Relaxed structures from a DFT study of the etch step (*Si)SiF3 + F2(g) → *SiF + SiF4(g) (F2 breaking the last Si-Si back bond; once the site has reacted with 2 HF) on Si(100)-(2×1), with one H on each dimer atom

They can include metastable forms and reference structures, such as a clean host or a free molecule. Learned potentials proposed many of the starting structures, and made any amorphous part.

A slab (F3H25Si56), relaxed in r2SCAN+rVV10 with the first 32 atoms held:
84
Lattice="10.8715 0 0 0 10.8715 0 0 0 22.5" pbc="T T F"
H 0.806 0.806 6.005
H 6.239 0.804 6
H 1.912 1.912 6.005
H 7.35 1.914 6
H 3.524 3.524 6.005
H 8.957 3.522 6
H 4.63 4.63 6.005
H 10.068 4.632 6
H 0.804 6.239 6
H 6.242 6.242 6.005
H 7.348 7.348 6.005
H 1.914 7.35 6
H 3.522 8.957 6
H 8.959 8.959 6.005
H 4.632 10.068 6
H 10.066 10.066 6.005
Si 0 0 6.928
Si 5.436 0 6.928
Si 2.718 2.718 6.928
Si 8.154 2.718 6.928
Si 0 5.436 6.928
Si 5.436 5.436 6.928
Si 2.718 8.154 6.928
Si 8.154 8.154 6.928
Si 4.077 1.359 8.287
Si 9.513 1.359 8.287
Si 1.359 4.077 8.287
Si 6.795 4.077 8.287
Si 4.077 6.795 8.287
Si 9.513 6.795 8.287
Si 1.359 9.513 8.287
Si 6.795 9.513 8.287
Si 8.13 0.023 9.64
Si -0.001 2.734 9.649
Si 5.452 2.69 9.646
Si 8.174 5.414 9.622
Si 2.692 5.458 9.645
Si 0.025 8.123 9.641
Si 5.413 8.168 9.641
Si 2.729 0.007 9.664
Si 4.085 4.09 10.924
Si 6.814 6.792 10.91
Si 9.524 9.518 10.904
Si 1.397 1.422 11
Si 9.499 4.067 11.035
Si 6.783 1.348 11.08
Si 1.348 6.777 11.089
Si 4.057 9.498 11.061
Si 5.478 5.409 12.222
Si 8.155 8.166 12.222
Si 0.016 10.865 12.226
Si 8.17 2.713 12.444
Si 2.779 2.812 12.367
Si 10.803 5.428 12.454
Si 2.708 8.144 12.476
Si 5.408 10.845 12.458
Si 9.542 1.23 13.685
Si 6.767 4.129 13.714
Si 4.223 6.746 13.65
Si 9.416 6.882 13.722
Si 6.842 9.42 13.707
Si 1.271 9.57 13.729
Si 4.031 1.401 13.763
Si 1.275 3.993 13.78
H 3.549 5.679 14.442
Si 2.201 0.48 14.945
Si 0.431 2.111 14.93
Si 5.954 7.634 14.947
Si 10.334 8.673 14.947
Si 8.615 10.346 14.921
Si 7.656 5.933 14.953
Si 5.442 2.744 15.071
F 1.84 6.816 15.646
Si 1.55 5.253 15.722
H 6.36 1.867 15.856
H 4.65 3.557 16.03
H 2.549 0.113 16.349
H 0.064 2.47 16.329
H 8.039 5.561 16.344
H 5.542 8.023 16.327
H 8.248 10.748 16.31
F 0.109 5.21 16.394
H 10.658 8.333 16.358
F 2.554 4.672 16.796

A slab (FH25Si55), relaxed in r2SCAN+rVV10 with the first 32 atoms held:
81
Lattice="10.8715 0 0 0 10.8715 0 0 0 22.5" pbc="T T F"
H 0.806 0.806 6.006
H 6.239 0.804 6
H 1.912 1.912 6.006
H 7.35 1.914 6
H 3.524 3.524 6.006
H 8.957 3.522 6
H 4.63 4.63 6.006
H 10.068 4.632 6
H 0.804 6.239 6
H 6.242 6.242 6.006
H 7.348 7.348 6.006
H 1.914 7.35 6
H 3.522 8.957 6
H 8.959 8.959 6.006
H 4.632 10.068 6
H 10.066 10.066 6.006
Si 0 0 6.928
Si 5.436 0 6.928
Si 2.718 2.718 6.928
Si 8.154 2.718 6.928
Si 0 5.436 6.928
Si 5.436 5.436 6.928
Si 2.718 8.154 6.928
Si 8.154 8.154 6.928
Si 4.077 1.359 8.287
Si 9.513 1.359 8.287
Si 1.359 4.077 8.287
Si 6.795 4.077 8.287
Si 4.077 6.795 8.287
Si 9.513 6.795 8.287
Si 1.359 9.513 8.287
Si 6.795 9.513 8.287
Si 8.129 0.024 9.64
Si 5.453 2.696 9.647
Si 10.865 2.735 9.646
Si 8.166 5.417 9.638
Si 2.696 5.456 9.645
Si 0.031 8.12 9.639
Si 5.417 8.166 9.643
Si 2.731 0.004 9.652
Si 4.076 4.082 10.929
Si 6.784 6.776 10.939
Si 9.518 9.506 10.896
Si 1.383 1.401 10.977
Si 9.505 4.067 11.048
Si 4.073 9.518 11.048
Si 6.787 1.356 11.08
Si 1.363 6.783 11.088
Si 8.156 8.155 12.218
Si 0.005 10.859 12.216
Si 2.752 2.786 12.337
Si 5.425 5.408 12.273
Si 8.164 2.717 12.458
Si 10.834 5.424 12.46
Si 2.729 8.174 12.452
Si 5.422 10.855 12.464
Si 9.544 1.224 13.686
Si 6.75 4.129 13.734
Si 4.208 6.814 13.693
Si 9.428 6.868 13.708
Si 6.879 9.44 13.704
Si 1.281 9.573 13.705
Si 4.018 1.402 13.753
Si 1.251 3.928 13.77
H 3.447 5.976 14.639
Si 2.2 0.469 14.948
Si 0.423 2.089 14.945
Si 7.658 5.943 14.945
Si 5.986 7.676 14.938
Si 10.368 8.645 14.928
Si 8.652 10.334 14.931
F 1.885 4.765 15.005
Si 5.373 2.784 15.082
H 6.237 1.941 15.958
H 4.521 3.639 15.955
H 2.56 0.078 16.342
H 0.042 2.506 16.327
H 8.052 5.579 16.338
H 5.59 8.058 16.325
H 10.748 8.266 16.32
H 8.283 10.731 16.321

A slab (F3H25Si56), relaxed in r2SCAN+rVV10 with the first 32 atoms held:
84
Lattice="10.8715 0 0 0 10.8715 0 0 0 27.5" pbc="T T F"
H 0.806 0.806 6.005
H 6.239 0.804 6
H 1.912 1.912 6.005
H 7.35 1.914 6
H 3.524 3.524 6.005
H 8.957 3.522 6
H 4.63 4.63 6.005
H 10.068 4.632 6
H 0.804 6.239 6
H 6.242 6.242 6.005
H 7.348 7.348 6.005
H 1.914 7.35 6
H 3.522 8.957 6
H 8.959 8.959 6.005
H 4.632 10.068 6
H 10.066 10.066 6.005
Si 0 0 6.928
Si 5.436 0 6.928
Si 2.718 2.718 6.928
Si 8.154 2.718 6.928
Si 0 5.436 6.928
Si 5.436 5.436 6.928
Si 2.718 8.154 6.928
Si 8.154 8.154 6.928
Si 4.077 1.359 8.287
Si 9.513 1.359 8.287
Si 1.359 4.077 8.287
Si 6.795 4.077 8.287
Si 4.077 6.795 8.287
Si 9.513 6.795 8.287
Si 1.359 9.513 8.287
Si 6.795 9.513 8.287
Si 8.13 0.023 9.64
Si -0.001 2.734 9.649
Si 5.452 2.69 9.646
Si 8.174 5.414 9.622
Si 2.692 5.458 9.645
Si 0.025 8.123 9.641
Si 5.413 8.168 9.641
Si 2.729 0.007 9.664
Si 4.085 4.09 10.924
Si 6.814 6.792 10.91
Si 9.524 9.518 10.904
Si 1.397 1.422 11
Si 9.499 4.067 11.035
Si 6.783 1.348 11.08
Si 1.348 6.777 11.089
Si 4.057 9.498 11.061
Si 5.478 5.409 12.222
Si 8.155 8.166 12.222
Si 0.016 10.865 12.226
Si 8.17 2.713 12.444
Si 2.779 2.812 12.367
Si 10.803 5.428 12.454
Si 2.708 8.144 12.476
Si 5.408 10.845 12.458
Si 9.542 1.23 13.685
Si 6.767 4.129 13.714
Si 4.223 6.746 13.65
Si 9.416 6.882 13.722
Si 6.842 9.42 13.707
Si 1.271 9.57 13.729
Si 4.031 1.401 13.763
Si 1.275 3.993 13.78
H 3.549 5.679 14.442
Si 2.201 0.48 14.945
Si 0.431 2.111 14.93
Si 5.954 7.634 14.947
Si 10.334 8.673 14.947
Si 8.615 10.346 14.921
Si 7.656 5.933 14.953
Si 5.442 2.744 15.071
F 1.84 6.816 15.646
Si 1.55 5.253 15.722
H 6.36 1.867 15.856
H 4.65 3.557 16.03
H 2.549 0.113 16.349
H 0.064 2.47 16.329
H 8.039 5.561 16.344
H 5.542 8.023 16.327
H 8.248 10.748 16.31
F 0.109 5.21 16.394
H 10.658 8.333 16.358
F 2.554 4.672 16.796

A slab (F5H25Si56), relaxed in r2SCAN+rVV10 with the first 32 atoms held:
86
Lattice="10.8715 0 0 0 10.8715 0 0 0 27.5" pbc="T T F"
H 0.806 0.806 6.005
H 6.239 0.804 6
H 1.912 1.912 6.005
H 7.35 1.914 6
H 3.524 3.524 6.005
H 8.957 3.522 6
H 4.63 4.63 6.005
H 10.068 4.632 6
H 0.804 6.239 6
H 6.242 6.242 6.005
H 7.348 7.348 6.005
H 1.914 7.35 6
H 3.522 8.957 6
H 8.959 8.959 6.005
H 4.632 10.068 6
H 10.066 10.066 6.005
Si 0 0 6.928
Si 5.436 0 6.928
Si 2.718 2.718 6.928
Si 8.154 2.718 6.928
Si 0 5.436 6.928
Si 5.436 5.436 6.928
Si 2.718 8.154 6.928
Si 8.154 8.154 6.928
Si 4.077 1.359 8.287
Si 9.513 1.359 8.287
Si 1.359 4.077 8.287
Si 6.795 4.077 8.287
Si 4.077 6.795 8.287
Si 9.513 6.795 8.287
Si 1.359 9.513 8.287
Si 6.795 9.513 8.287
Si 8.13 0.022 9.64
Si -0.001 2.735 9.649
Si 5.453 2.69 9.646
Si 8.174 5.415 9.623
Si 2.692 5.457 9.645
Si 0.025 8.122 9.641
Si 5.414 8.168 9.641
Si 2.729 0.006 9.664
Si 4.084 4.09 10.923
Si 6.814 6.792 10.912
Si 9.524 9.516 10.905
Si 1.397 1.423 10.999
Si 9.499 4.068 11.035
Si 6.784 1.347 11.079
Si 1.348 6.777 11.089
Si 4.058 9.498 11.06
Si 5.476 5.409 12.222
Si 8.157 8.164 12.225
Si 0.016 10.866 12.224
Si 8.17 2.713 12.443
Si 2.78 2.811 12.367
Si 10.802 5.429 12.456
Si 2.709 8.144 12.475
Si 5.409 10.844 12.459
Si 9.541 1.229 13.685
Si 6.766 4.129 13.711
Si 4.223 6.747 13.651
Si 9.417 6.881 13.728
Si 6.843 9.419 13.709
Si 1.272 9.571 13.724
Si 4.033 1.4 13.763
Si 1.274 3.991 13.779
H 3.544 5.682 14.443
Si 2.202 0.478 14.944
Si 0.431 2.108 14.929
Si 10.338 8.676 14.946
Si 8.616 10.346 14.922
Si 7.654 5.929 14.953
Si 5.955 7.633 14.95
Si 5.443 2.745 15.071
Si 1.55 5.242 15.726
F 1.838 6.806 15.667
H 6.36 1.87 15.857
H 4.65 3.559 16.028
H 2.548 0.109 16.348
H 0.064 2.466 16.329
H 8.029 5.547 16.343
H 5.542 8.021 16.329
H 8.251 10.748 16.311
F 0.105 5.193 16.396
H 10.676 8.349 16.355
F 2.546 4.652 16.803
F 9.794 6.576 18.181
F 9.106 7.452 19.033

A slab (F5H25Si56), relaxed in r2SCAN+rVV10 with the first 32 atoms held:
86
Lattice="10.8715 0 0 0 10.8715 0 0 0 27.5" pbc="T T F"
H 0.806 0.806 6.005
H 6.239 0.804 6
H 1.912 1.912 6.005
H 7.35 1.914 6
H 3.524 3.524 6.005
H 8.957 3.522 6
H 4.63 4.63 6.005
H 10.068 4.632 6
H 0.804 6.239 6
H 6.242 6.242 6.005
H 7.348 7.348 6.005
H 1.914 7.35 6
H 3.522 8.957 6
H 8.959 8.959 6.005
H 4.632 10.068 6
H 10.066 10.066 6.005
Si 0 0 6.928
Si 5.436 0 6.928
Si 2.718 2.718 6.928
Si 8.154 2.718 6.928
Si 0 5.436 6.928
Si 5.436 5.436 6.928
Si 2.718 8.154 6.928
Si 8.154 8.154 6.928
Si 4.077 1.359 8.287
Si 9.513 1.359 8.287
Si 1.359 4.077 8.287
Si 6.795 4.077 8.287
Si 4.077 6.795 8.287
Si 9.513 6.795 8.287
Si 1.359 9.513 8.287
Si 6.795 9.513 8.287
Si 8.13 0.023 9.64
Si -0.001 2.734 9.649
Si 5.453 2.69 9.646
Si 8.174 5.414 9.622
Si 2.692 5.458 9.645
Si 0.025 8.123 9.641
Si 5.413 8.168 9.641
Si 2.729 0.006 9.663
Si 4.085 4.09 10.924
Si 6.814 6.792 10.91
Si 9.524 9.518 10.904
Si 1.397 1.422 10.999
Si 9.498 4.067 11.035
Si 6.783 1.348 11.08
Si 1.348 6.777 11.089
Si 4.058 9.498 11.061
Si 5.479 5.409 12.222
Si 8.155 8.166 12.223
Si 0.016 10.866 12.226
Si 8.169 2.713 12.445
Si 2.78 2.811 12.366
Si 10.802 5.428 12.454
Si 2.708 8.144 12.476
Si 5.408 10.845 12.458
Si 4.224 6.746 13.65
Si 9.542 1.23 13.686
Si 6.766 4.13 13.715
Si 9.416 6.882 13.723
Si 6.842 9.42 13.707
Si 1.271 9.57 13.727
Si 4.031 1.4 13.763
Si 1.275 3.991 13.778
H 3.552 5.677 14.441
Si 2.201 0.479 14.946
Si 0.431 2.11 14.93
Si 5.954 7.634 14.948
Si 10.333 8.674 14.946
Si 8.614 10.347 14.922
Si 7.655 5.933 14.954
Si 5.439 2.746 15.072
F 1.825 6.826 15.605
Si 1.546 5.26 15.713
H 6.356 1.871 15.86
H 4.644 3.56 16.028
H 2.549 0.11 16.349
H 0.065 2.472 16.33
H 8.039 5.562 16.345
H 5.54 8.023 16.327
H 8.248 10.748 16.311
F 0.104 5.217 16.382
H 10.659 8.336 16.358
F 2.553 4.7 16.793
F 1.437 7.259 18.217
F 1.498 6.81 19.544

A slab (F5H25Si56), relaxed in r2SCAN+rVV10 with the first 32 atoms held:
86
Lattice="10.8715 0 0 0 10.8715 0 0 0 27.5" pbc="T T F"
H 0.806 0.806 6.005
H 6.239 0.804 6
H 1.912 1.912 6.005
H 7.35 1.914 6
H 3.524 3.524 6.005
H 8.957 3.522 6
H 4.63 4.63 6.005
H 10.068 4.632 6
H 0.804 6.239 6
H 6.242 6.242 6.005
H 7.348 7.348 6.005
H 1.914 7.35 6
H 3.522 8.957 6
H 8.959 8.959 6.005
H 4.632 10.068 6
H 10.066 10.066 6.005
Si 0 0 6.928
Si 5.436 0 6.928
Si 2.718 2.718 6.928
Si 8.154 2.718 6.928
Si 0 5.436 6.928
Si 5.436 5.436 6.928
Si 2.718 8.154 6.928
Si 8.154 8.154 6.928
Si 4.077 1.359 8.287
Si 9.513 1.359 8.287
Si 1.359 4.077 8.287
Si 6.795 4.077 8.287
Si 4.077 6.795 8.287
Si 9.513 6.795 8.287
Si 1.359 9.513 8.287
Si 6.795 9.513 8.287
Si 8.13 0.023 9.64
Si -0.001 2.734 9.649
Si 5.453 2.69 9.645
Si 8.174 5.414 9.622
Si 2.692 5.458 9.645
Si 0.026 8.123 9.641
Si 5.413 8.168 9.641
Si 2.729 0.006 9.664
Si 4.085 4.09 10.924
Si 6.814 6.792 10.91
Si 9.524 9.518 10.904
Si 1.397 1.422 11
Si 9.498 4.067 11.035
Si 6.783 1.348 11.08
Si 1.348 6.777 11.089
Si 4.058 9.498 11.061
Si 5.478 5.409 12.223
Si 8.155 8.166 12.222
Si 0.016 10.866 12.225
Si 8.169 2.714 12.445
Si 2.78 2.812 12.366
Si 10.802 5.428 12.453
Si 2.708 8.144 12.476
Si 5.408 10.845 12.458
Si 9.541 1.23 13.686
Si 6.767 4.13 13.716
Si 4.223 6.746 13.651
Si 9.415 6.881 13.722
Si 6.842 9.42 13.707
Si 1.272 9.57 13.727
Si 4.032 1.401 13.763
Si 1.275 3.993 13.777
H 3.55 5.679 14.444
Si 2.201 0.481 14.945
Si 0.431 2.111 14.928
Si 5.955 7.635 14.948
Si 10.333 8.673 14.944
Si 8.615 10.347 14.921
Si 7.656 5.933 14.954
Si 5.44 2.746 15.073
F 1.834 6.817 15.632
Si 1.545 5.252 15.719
H 6.356 1.871 15.861
H 4.646 3.561 16.029
H 2.548 0.114 16.348
H 0.064 2.472 16.328
H 8.041 5.564 16.346
H 5.543 8.025 16.327
H 8.249 10.747 16.311
F 0.101 5.213 16.385
H 10.659 8.332 16.355
F 2.546 4.674 16.796
F 1.532 7.222 18.225
F 1.538 6.899 19.587

A slab (F5H25Si56), relaxed in r2SCAN+rVV10 with the first 32 atoms held:
86
Lattice="10.8715 0 0 0 10.8715 0 0 0 27.5" pbc="T T F"
H 0.806 0.806 6.005
H 6.239 0.804 6
H 1.912 1.912 6.005
H 7.35 1.914 6
H 3.524 3.524 6.005
H 8.957 3.522 6
H 4.63 4.63 6.005
H 10.068 4.632 6
H 0.804 6.239 6
H 6.242 6.242 6.005
H 7.348 7.348 6.005
H 1.914 7.35 6
H 3.522 8.957 6
H 8.959 8.959 6.005
H 4.632 10.068 6
H 10.066 10.066 6.005
Si 0 0 6.928
Si 5.436 0 6.928
Si 2.718 2.718 6.928
Si 8.154 2.718 6.928
Si 0 5.436 6.928
Si 5.436 5.436 6.928
Si 2.718 8.154 6.928
Si 8.154 8.154 6.928
Si 4.077 1.359 8.287
Si 9.513 1.359 8.287
Si 1.359 4.077 8.287
Si 6.795 4.077 8.287
Si 4.077 6.795 8.287
Si 9.513 6.795 8.287
Si 1.359 9.513 8.287
Si 6.795 9.513 8.287
Si 5.466 2.684 9.633
Si 8.166 5.426 9.637
Si 2.683 5.471 9.637
Si 0.004 8.148 9.642
Si 5.408 8.168 9.643
Si 2.733 10.866 9.646
Si 8.149 0.012 9.66
Si 0.002 2.723 9.653
Si 4.085 4.086 10.876
Si 6.776 6.778 10.935
Si 1.312 1.302 10.981
Si 9.508 4.057 11.045
Si 9.556 9.543 10.97
Si 6.792 1.348 11.08
Si 1.362 6.833 11.066
Si 4.052 9.508 11.055
Si 2.777 2.728 12.224
Si 8.135 8.17 12.213
Si 5.433 5.376 12.253
Si 10.811 5.523 12.446
Si 0.151 10.712 12.397
Si 8.182 2.705 12.46
Si 2.699 8.19 12.481
Si 5.399 10.851 12.455
Si 1.172 3.825 13.463
Si 9.598 1.224 13.639
Si 4.13 6.717 13.641
Si 3.991 1.404 13.733
Si 6.758 4.112 13.719
Si 9.377 6.906 13.74
Si 6.82 9.419 13.703
Si 1.499 9.333 14.221
H 3.269 5.771 14.432
Si 7.615 5.933 14.944
Si 5.891 7.618 14.933
Si 8.589 10.389 14.926
Si 2.211 0.557 15.038
Si 0.467 2.189 14.958
Si 5.329 2.811 15.045
Si 10.246 8.678 15.021
F 2.335 8.443 15.421
H 4.448 3.706 15.851
H 6.13 1.983 15.992
F 1.12 5.95 16.077
H 0.025 2.73 16.274
H 8.012 5.566 16.336
H 5.519 8.02 16.317
H 8.188 10.81 16.3
H 10.334 8.239 16.444
H 2.676 0.467 16.456
F 3.459 6.295 17.094
Si 1.927 6.267 17.383
F 1.458 7.595 18.044
F 1.647 5.096 18.382
